Relaxed point defects in ScZr6N8 (Fm-3m)

Each is one defect in a periodic cell, named by the atoms that it adds and removes. Nearby atoms may have rearranged, and its site needn't be the most stable one. Unless it was free, the lattice is the bulk crystal's, which may come from another functional.

Al in place of one Sc atom (AlN48Sc5Zr36), relaxed in r2SCAN:
90
Lattice="9.078 -4.539 4.539 18.156 0 0 13.617 -4.539 18.156" pbc="T T T"
Al 0 0 0
N 2.086 0 0
N 6.894 0 0
Sc 9.078 0 0
N 11.262 0 0
N 16.07 0 0
Zr 4.539 -2.27 2.27
N 6.811 -2.272 2.272
Zr 9.078 -2.28 2.28
N 11.345 -2.272 2.272
Zr 13.617 -2.27 2.27
N 15.889 -2.267 2.267
Zr 18.156 -2.259 2.259
N 20.423 -2.267 2.267
N 9.078 -2.455 4.539
N 18.156 -2.35 4.534
Zr 6.818 -2.281 4.539
Zr 11.338 -2.279 4.539
Zr 15.889 -2.268 4.538
Zr 20.423 -2.269 4.537
N 13.612 -2.188 4.539
N 22.7 -2.19 4.538
N 27.234 -4.539 6.623
N 18.156 -4.544 6.728
Zr 11.338 -4.539 6.798
Zr 15.889 -4.541 6.809
Zr 20.423 -4.54 6.81
Zr 24.974 -4.539 6.799
N 6.811 -2.272 6.806
Zr 9.078 -2.279 6.799
N 11.345 -2.272 6.806
Zr 13.616 -2.272 6.806
N 15.887 -2.269 6.809
Zr 18.156 -2.267 6.811
N 20.425 -2.269 6.809
Zr 22.696 -2.272 6.806
N 13.612 -4.54 6.888
N 22.7 -4.539 6.89
N 11.428 -4.54 9.072
Sc 13.617 -4.542 9.075
N 15.806 -4.545 9.077
N 20.506 -4.544 9.078
Sc 22.695 -4.539 9.078
N 24.884 -4.539 9.073
N 13.617 -2.357 9.077
N 22.695 -2.351 9.083
Zr 6.809 -2.27 9.078
Zr 11.345 -2.272 9.075
Zr 15.887 -2.27 9.078
Zr 11.348 -4.539 11.348
N 13.617 -4.54 11.26
Zr 15.889 -4.542 11.345
Zr 20.426 -4.539 11.348
N 22.695 -4.534 11.266
Zr 24.962 -4.536 11.35
N 18.156 -4.544 11.429
N 27.234 -4.538 11.435
Zr 29.506 -6.806 13.62
N 18.156 -6.727 13.612
N 27.234 -6.721 13.618
N 15.967 -4.539 13.622
Sc 18.156 -4.539 13.617
N 20.345 -4.534 13.617
N 25.045 -4.533 13.618
Sc 27.234 -4.536 13.62
N 29.423 -4.538 13.623
N 18.151 -4.539 15.805
N 27.239 -4.538 15.807
Zr 18.155 -6.806 15.889
N 20.426 -6.809 15.886
Zr 22.695 -6.811 15.884
N 24.964 -6.809 15.886
Zr 27.235 -6.806 15.889
N 29.506 -6.806 15.889
Zr 31.773 -6.799 15.896
N 34.04 -6.806 15.889
Zr 15.877 -4.539 15.896
Zr 20.428 -4.538 15.885
Zr 24.962 -4.537 15.886
Zr 29.513 -4.539 15.898
N 22.695 -4.534 15.967
N 13.617 -4.539 16.072
N 18.151 -6.888 18.157
N 27.239 -6.89 18.156
Zr 20.428 -6.809 18.158
Zr 24.962 -6.81 18.157
Zr 29.513 -6.799 18.156
Zr 34.033 -6.798 18.156
N 22.695 -6.728 18.161
N 31.773 -6.623 18.156

Al in place of one Zr atom (AlN48Sc6Zr35), relaxed in r2SCAN:
90
Lattice="9.078 -4.539 4.539 18.156 0 0 13.617 -4.539 18.156" pbc="T T T"
Zr 4.539 -2.266 2.273
N 6.819 -2.267 2.28
Zr 9.078 -2.259 2.262
N 11.338 -2.271 2.276
Zr 13.617 -2.266 2.273
N 15.896 -2.263 2.268
Zr 18.156 -2.277 2.28
N 20.415 -2.259 2.272
N 11.258 -4.534 4.544
Sc 18.156 -4.537 4.541
N 25.054 -4.534 4.544
N 18.157 -2.357 4.536
Zr 15.873 -2.272 4.542
Zr 20.438 -2.272 4.543
N 13.603 -2.186 4.544
N 22.707 -2.186 4.543
Sc 9.078 -4.517 4.561
Zr 6.84 -2.26 4.552
N 9.078 -2.345 4.61
Zr 11.318 -2.26 4.551
N 18.155 -4.542 6.721
N 27.234 -4.468 6.733
Zr 11.316 -4.526 6.818
Zr 15.874 -4.535 6.806
Zr 20.439 -4.536 6.806
Zr 24.994 -4.527 6.818
N 6.918 -2.269 6.808
Al 9.078 -2.27 6.809
N 11.238 -2.27 6.809
Zr 13.618 -2.268 6.807
N 15.883 -2.27 6.809
Zr 18.156 -2.27 6.809
N 20.429 -2.269 6.808
Zr 22.694 -2.271 6.81
N 13.605 -4.535 6.892
N 22.709 -4.534 6.892
N 11.431 -4.542 9.081
Sc 13.617 -4.539 9.078
N 15.803 -4.536 9.075
N 20.509 -4.535 9.074
Sc 22.695 -4.539 9.078
N 24.881 -4.543 9.082
N 13.605 -2.353 9.074
N 22.709 -2.353 9.073
Zr 6.838 -2.279 9.066
Zr 11.316 -2.279 9.065
Zr 15.918 -4.552 11.338
Zr 20.396 -4.551 11.338
Zr 11.36 -4.543 11.35
N 13.629 -4.543 11.264
N 22.681 -4.544 11.264
Zr 24.951 -4.542 11.35
N 18.156 -4.61 11.424
N 27.235 -4.536 11.435
N 18.156 -6.733 13.547
Zr 24.952 -6.806 13.613
Zr 29.517 -6.806 13.614
N 27.233 -6.721 13.62
Sc 18.156 -4.561 13.595
N 15.976 -4.544 13.612
N 20.336 -4.544 13.612
N 25.047 -4.537 13.619
Sc 27.234 -4.541 13.615
N 29.421 -4.537 13.619
N 18.155 -4.547 15.796
N 27.236 -4.548 15.802
Zr 18.156 -6.819 15.894
N 20.415 -6.811 15.876
Zr 22.695 -6.812 15.883
N 24.975 -6.819 15.884
Zr 27.234 -6.801 15.876
N 29.494 -6.815 15.888
Zr 31.773 -6.812 15.883
N 34.052 -6.807 15.88
Zr 15.887 -4.539 15.887
Zr 20.421 -4.54 15.88
Zr 24.965 -4.539 15.887
Zr 29.508 -4.538 15.893
N 13.618 -4.531 15.977
N 22.693 -4.53 15.971
N 18.154 -6.893 18.147
N 27.235 -6.899 18.148
Zr 20.426 -6.809 18.156
Zr 24.969 -6.815 18.155
Zr 29.504 -6.809 18.156
Zr 34.038 -6.802 18.157
N 22.697 -6.724 18.165
N 31.772 -6.718 18.164
N 20.508 -4.541 18.154
N 24.882 -4.541 18.154

Al in place of one N atom (AlN47Sc6Zr36), relaxed in r2SCAN:
90
Lattice="9.078 -4.539 4.539 18.156 0 0 13.617 -4.539 18.156" pbc="T T T"
Sc 9.027 0 0
N 15.983 -0.01 0.01
Sc 18.099 0 0
Zr 13.588 -2.217 2.217
N 6.782 -2.273 2.273
Zr 9.059 -2.275 2.275
N 11.328 -2.271 2.271
N 15.858 -2.266 2.266
Zr 18.134 -2.265 2.265
N 20.404 -2.266 2.266
Zr 22.663 -2.32 2.32
Al 13.72 -4.538 4.538
N 15.747 -4.532 4.532
N 20.281 -4.537 4.537
N 9.073 -2.365 4.546
N 13.582 -2.39 4.538
N 18.111 -2.364 4.543
Zr 6.795 -2.273 4.532
Zr 20.388 -2.294 4.54
Zr 15.92 -2.206 4.549
N 22.673 -2.18 4.526
Zr 11.265 -2.132 4.541
N 13.585 -4.54 6.689
N 18.113 -4.532 6.713
N 27.23 -4.536 6.714
Zr 20.385 -4.54 6.786
Zr 24.948 -4.527 6.801
N 6.779 -2.265 6.805
Zr 9.055 -2.264 6.82
N 11.322 -2.273 6.799
N 15.866 -2.276 6.813
Zr 18.136 -2.256 6.817
N 20.405 -2.264 6.818
Zr 22.669 -2.276 6.802
N 22.668 -4.554 6.898
Zr 11.268 -4.536 6.947
Zr 15.924 -4.548 6.871
Zr 13.588 -2.221 6.855
N 24.849 -4.565 9.059
N 11.411 -4.547 9.068
Sc 13.604 -4.543 9.071
N 15.776 -4.531 9.075
N 20.481 -4.544 9.075
Sc 22.671 -4.545 9.074
N 13.6 -2.365 9.061
N 22.665 -2.39 9.069
Zr 24.935 -2.296 9.08
N 22.665 -4.558 11.249
N 13.597 -4.546 11.23
Zr 15.862 -4.546 11.348
Zr 24.942 -4.536 11.335
Zr 29.487 -4.535 11.334
Zr 20.396 -4.541 11.374
N 27.217 -4.522 11.443
N 18.126 -4.53 11.468
Zr 20.403 -6.796 13.614
Zr 24.948 -6.795 13.613
Zr 29.479 -6.809 13.624
N 18.126 -6.71 13.636
N 27.214 -6.691 13.624
N 15.942 -4.536 13.622
Sc 18.132 -4.535 13.623
N 20.31 -4.52 13.643
N 25.028 -4.529 13.625
Sc 27.221 -4.532 13.621
N 29.393 -4.536 13.609
Zr 15.804 -4.541 15.749
Zr 18.127 -6.855 15.838
Zr 20.459 -4.549 15.823
N 27.212 -4.526 15.797
N 20.405 -6.813 15.893
Zr 22.675 -6.817 15.873
N 24.944 -6.818 15.881
Zr 27.208 -6.802 15.893
N 29.474 -6.805 15.882
Zr 31.75 -6.82 15.881
N 34.017 -6.799 15.89
Zr 24.927 -4.54 15.911
Zr 29.49 -4.532 15.89
N 13.612 -4.546 15.982
N 18.121 -4.538 16.007
N 22.65 -4.543 15.981
Zr 29.487 -6.801 18.144
N 22.652 -6.713 18.149
Zr 20.463 -6.871 18.165
N 27.207 -6.898 18.171
Zr 33.963 -6.947 18.153
Zr 24.924 -6.786 18.157
N 18.124 -6.689 18.157
N 31.769 -6.714 18.153
